Relaxed structures from a DFT study of these cases:
- N in place of one Ti atom 1.3 Å below the Al-terminated Al3Ti(110) surface
- N in place of one Ti atom 4.0 Å below the Al-terminated Al3Ti(110) surface

They can include metastable forms, forms that only their symmetry keeps from distorting, and reference structures, such as a clean host or a free molecule. Many lattices were held, and may come from another functional. Learned potentials proposed many of the starting structures, and made any amorphous part.

A slab (42 Al, 1 N and 11 Ti atoms), relaxed in rev-vdW-DF2 with the first 18 atoms held:
54
Lattice="9.1961 0 0 -4.0263 7.6053 0 0 0 24.3" pbc="T T F"
Al 4.598 0 5.5
Al 6.992 1.268 5.5
Al 0.191 2.535 5.5
Al 2.585 3.803 5.5
Al 4.979 5.07 5.5
Al -1.823 6.338 5.5
Ti 0 0 6.854
Al 2.394 1.268 6.854
Ti 4.789 2.535 6.854
Al -2.013 3.803 6.854
Ti 0.381 5.07 6.854
Al 2.776 6.338 6.854
Al 4.598 0 8.209
Al 6.992 1.268 8.209
Al 0.191 2.535 8.209
Al 2.585 3.803 8.209
Al 4.979 5.07 8.209
Al -1.823 6.338 8.209
Al 5.164 7.602 9.532
Ti 2.381 1.261 9.622
Al 4.785 2.533 9.582
Ti -2.011 3.803 9.624
Al 0.39 5.075 9.562
Ti 2.787 6.343 9.697
Al 6.987 1.276 10.933
Al 0.184 2.538 10.914
Al 2.574 3.798 10.931
Al 4.983 5.06 10.933
Al -1.825 6.33 10.914
Al 0.562 7.598 10.931
Ti 5.161 7.6 12.24
Al 2.39 1.264 12.315
Ti 4.784 2.533 12.321
Al 7.169 3.795 12.293
Ti 0.348 5.052 12.253
Al 2.677 6.285 12.476
Al 0.155 2.561 13.608
Al 2.527 3.724 13.644
Al -1.819 6.293 13.608
Al 0.476 7.601 13.644
Al 6.956 1.26 13.721
Al 4.953 5.043 13.722
N 3.988 6.975 13.732
Ti 2.31 1.222 15.028
Ti 7.139 3.779 14.983
Al 0.44 5.102 15.127
Al 4.723 2.5 15.188
Al 4.964 7.495 15.364
Al 0.102 2.496 16.251
Al -1.905 6.287 16.251
Al 4.515 0.048 16.379
Al 2.579 3.705 16.379
Al 6.859 1.41 16.489
Al 5.024 4.877 16.49

A slab (42 Al, 1 N and 11 Ti atoms), relaxed in rev-vdW-DF2 with the first 18 atoms held:
54
Lattice="9.1961 0 0 -4.0263 7.6053 0 0 0 24.3" pbc="T T F"
Al 4.598 0 5.5
Al 6.992 1.268 5.5
Al 0.191 2.535 5.5
Al 2.585 3.803 5.5
Al 4.979 5.07 5.5
Al -1.823 6.338 5.5
Ti 0 0 6.854
Al 2.394 1.268 6.854
Ti 4.789 2.535 6.854
Al -2.013 3.803 6.854
Ti 0.381 5.07 6.854
Al 2.776 6.338 6.854
Al 4.598 0 8.209
Al 6.992 1.268 8.209
Al 0.191 2.535 8.209
Al 2.585 3.803 8.209
Al 4.979 5.07 8.209
Al -1.823 6.338 8.209
Ti 2.389 1.265 9.625
Al 4.789 2.534 9.567
Ti -2.008 3.805 9.62
Al 0.388 5.074 9.574
Al 5.166 7.603 9.55
Ti 2.779 6.34 9.681
Al 6.986 1.27 10.923
Al 0.181 2.541 10.928
Al 2.585 3.808 10.95
Al 4.978 5.063 10.924
Al -1.823 6.327 10.928
Al 0.576 7.602 10.95
Ti 5.161 7.601 12.207
Al 2.383 1.261 12.295
Ti 4.773 2.527 12.28
Al 7.178 3.8 12.32
Ti 0.386 5.073 12.272
Al 2.783 6.342 12.51
Al 6.965 1.319 13.598
Al 0.166 2.532 13.629
Al 5.006 5.018 13.599
Al -1.839 6.319 13.629
Al 2.551 3.768 13.684
Al 0.523 7.597 13.683
Al 5.135 7.588 14.932
Ti 2.336 1.237 14.972
Al 4.725 2.502 15.14
Ti 7.111 3.764 15.082
Al 0.37 5.065 15.104
Al 0.083 2.486 16.279
Al -1.925 6.277 16.278
N 4.009 6.993 16.286
Al 6.892 0.82 16.42
Al 4.547 5.243 16.422
Al 4.331 0.14 16.469
Al 2.55 3.503 16.468

A slab (42 Al, 1 N and 11 Ti atoms), relaxed in rev-vdW-DF2 with the first 18 atoms held:
54
Lattice="9.1961 0 0 -4.0263 7.6053 0 0 0 24.3" pbc="T T F"
Al 4.598 0 5.5
Al 6.992 1.268 5.5
Al 0.191 2.535 5.5
Al 2.585 3.803 5.5
Al 4.979 5.07 5.5
Al -1.823 6.338 5.5
Ti 0 0 6.854
Al 2.394 1.268 6.854
Ti 4.789 2.535 6.854
Al -2.013 3.803 6.854
Ti 0.381 5.07 6.854
Al 2.776 6.338 6.854
Al 4.598 0 8.209
Al 6.992 1.268 8.209
Al 0.191 2.535 8.209
Al 2.585 3.803 8.209
Al 4.979 5.07 8.209
Al -1.823 6.338 8.209
Ti 2.394 1.267 9.625
Al 4.784 2.541 9.578
Ti -2.012 3.803 9.617
Al 0.382 5.069 9.55
Ti 2.77 6.336 9.645
Al 5.168 7.599 9.572
Al 6.987 1.262 10.93
Al 0.189 2.53 10.924
Al -1.829 6.338 10.926
Al 0.569 7.604 10.936
Al 2.579 3.811 10.956
Al 4.975 5.075 10.95
Ti 0.359 5.052 12.225
Al 2.383 1.269 12.308
Ti 4.771 2.562 12.306
Al -2.007 3.799 12.298
Al 2.768 6.32 12.349
Ti 5.168 7.592 12.282
Al 7.008 1.346 13.629
Al 0.223 2.537 13.617
Al -1.789 6.323 13.611
Al 4.584 0.022 13.659
Al 5.073 5.051 13.697
Al 2.556 3.839 13.765
Ti 2.393 1.204 15.001
Ti -1.954 3.783 15.007
Al 4.811 2.533 15.1
Al 0.388 5.055 15.112
Al 2.797 6.644 15.188
Al -3.947 7.501 15.154
N 2.265 4.905 15.493
Al 0.102 2.416 16.259
Al -1.762 6.25 16.268
Al 4.484 0.16 16.446
Al 6.873 1.387 16.459
Al 2.593 3.376 16.462

A slab (42 Al, 1 N and 11 Ti atoms), relaxed in rev-vdW-DF2 with the first 18 atoms held:
54
Lattice="9.1961 0 0 -4.0263 7.6053 0 0 0 24.3" pbc="T T F"
Al 4.598 0 5.5
Al 6.992 1.268 5.5
Al 0.191 2.535 5.5
Al 2.585 3.803 5.5
Al 4.979 5.07 5.5
Al -1.823 6.338 5.5
Ti 0 0 6.854
Al 2.394 1.268 6.854
Ti 4.789 2.535 6.854
Al -2.013 3.803 6.854
Ti 0.381 5.07 6.854
Al 2.776 6.338 6.854
Al 4.598 0 8.209
Al 6.992 1.268 8.209
Al 0.191 2.535 8.209
Al 2.585 3.803 8.209
Al 4.979 5.07 8.209
Al -1.823 6.338 8.209
Al 0.01 0.005 9.571
Ti 2.4 1.271 9.612
Ti 7.175 3.798 9.627
Al 0.371 5.065 9.576
Ti 2.778 6.339 9.647
Al 4.786 2.534 9.723
Al 7.014 1.263 10.917
Al 0.179 2.535 10.941
Al 2.55 3.82 10.886
Al 4.987 5.091 10.916
Al -1.829 6.329 10.941
Al 0.566 7.568 10.886
Al 2.481 1.314 12.25
Ti 0.022 0.012 12.284
Al 7.041 3.728 12.339
Ti 0.385 5.072 12.303
Al 2.789 6.343 12.315
Al 7.064 1.245 13.68
N 3.617 1.921 13.677
Al 0.174 2.546 13.656
Al 2.585 3.809 13.673
Al 5.001 5.143 13.681
Al -1.822 6.32 13.656
Al 0.577 7.6 13.674
Ti 2.738 6.317 15.017
Ti 2.378 1.259 15.127
Ti 7.173 3.798 15.08
Al 4.78 2.531 15.17
Al 0.353 5.055 15.217
Al 5.133 7.585 15.184
Al 6.93 1.262 16.327
Al 0.143 2.548 16.317
Al 4.939 5.021 16.327
Al -1.838 6.291 16.316
Al 2.544 3.797 16.374
Al 0.544 7.577 16.374

A slab (42 Al, 1 N and 11 Ti atoms), relaxed in rev-vdW-DF2 with the first 18 atoms held:
54
Lattice="9.1961 0 0 -4.0263 7.6053 0 0 0 24.3" pbc="T T F"
Al 4.598 0 5.5
Al 6.992 1.268 5.5
Al 0.191 2.535 5.5
Al 2.585 3.803 5.5
Al 4.979 5.07 5.5
Al -1.823 6.338 5.5
Ti 0 0 6.854
Al 2.394 1.268 6.854
Ti 4.789 2.535 6.854
Al -2.013 3.803 6.854
Ti 0.381 5.07 6.854
Al 2.776 6.338 6.854
Al 4.598 0 8.209
Al 6.992 1.268 8.209
Al 0.191 2.535 8.209
Al 2.585 3.803 8.209
Al 4.979 5.07 8.209
Al -1.823 6.338 8.209
Ti 2.366 1.254 9.623
Ti -1.983 3.82 9.633
Al 0.376 5.07 9.56
Al 5.141 7.591 9.564
Al 4.89 2.59 9.666
Ti 2.765 6.333 9.684
Al 7.074 1.272 10.924
Al 0.194 2.563 10.941
Al 5.027 5.137 10.925
Al -1.8 6.327 10.941
Al 4.647 0 10.977
N 3.642 1.926 10.975
Al 2.612 3.844 10.977
Ti 0.075 0.042 12.268
Al 7.055 3.738 12.337
Ti 0.403 5.084 12.279
Al 2.826 6.368 12.363
Al 2.536 1.346 12.454
Al 7.052 1.269 13.691
Al 0.2 2.554 13.65
Al 2.551 3.851 13.747
Al 5.01 5.126 13.692
Al -1.805 6.34 13.651
Al 0.59 7.553 13.747
Ti 2.794 6.351 15.044
Ti 2.408 1.278 15.119
Ti -1.992 3.818 15.082
Al 0.019 0.014 15.189
Al 4.799 2.546 15.2
Al 0.4 5.083 15.199
Al 7.002 1.293 16.329
Al 0.202 2.554 16.305
Al 5.002 5.071 16.33
Al -1.804 6.343 16.306
Al 4.612 0.028 16.367
Al 2.613 3.805 16.369
